Relaxed crystal structures

CaFeB4 (Pbam), relaxed in r2SCAN:
{"group": "Pbam", "cell": {"a": 5.922, "b": 11.459, "c": 3.329}, "sites": [["Ca", "4g", 0.1258, 0.1508, 0], ["Fe", "4g", 0.1255, 0.4178, 0], ["B", "4h", 0.277, 0.3182, 0.5], ["B", "4h", 0.3599, 0.4678, 0.5], ["B", "4h", 0.3878, 0.0464, 0.5], ["B", "4h", 0.4748, 0.1896, 0.5]]}

Fe5Ni4Si18 (I4/mmm), relaxed in r2SCAN:
{"group": "I4/mmm", "cell": {"a": 11.324, "c": 5.365}, "sites": [["Fe", "2a", 0, 0, 0], ["Fe", "8i", 0.3315, 0, 0], ["Ni", "8h", 0.3332, 0.3332, 0], ["Si", "4d", 0, 0.5, 0.25], ["Si", "16n", 0, 0.1664, 0.2457], ["Si", "16k", 0.164, 0.664, 0.25]]}

FeB4 (Pnnm), relaxed in r2SCAN:
{"group": "Pnnm", "cell": {"a": 4.516, "b": 5.251, "c": 2.997}, "sites": [["Fe", "2a", 0, 0, 0], ["B", "4g", 0.2478, 0.3126, 0], ["B", "4g", 0.1618, 0.6269, 0]]}

CrFe2B12 (Pnnm), relaxed in r2SCAN:
{"group": "Pnnm", "cell": {"a": 4.583, "b": 5.305, "c": 8.915}, "sites": [["Cr", "2a", 0, 0, 0], ["Fe", "4e", 0, 0, 0.327], ["B", "4g", 0.2407, 0.317, 0], ["B", "8h", 0.2387, 0.3135, 0.3338], ["B", "4g", 0.1657, 0.6294, 0], ["B", "8h", 0.1629, 0.6301, 0.334]]}

Fe3RuB16 (P2/m), relaxed in r2SCAN:
{"group": "P2/m", "cell": {"a": 5.331, "b": 6.036, "c": 4.596, "beta": 90.02}, "sites": [["Ru", "1a", 0, 0, 0], ["Fe", "1b", 0, 0.5, 0], ["Fe", "2l", 0.5, 0.2508, 0.5], ["B", "2m", 0.3197, 0, 0.2603], ["B", "2n", 0.3115, 0.5, 0.2446], ["B", "4o", 0.81, 0.2572, 0.2591], ["B", "2m", 0.6225, 0, 0.1673], ["B", "2n", 0.622, 0.5, 0.1565], ["B", "4o", 0.1269, 0.2569, 0.3443]]}
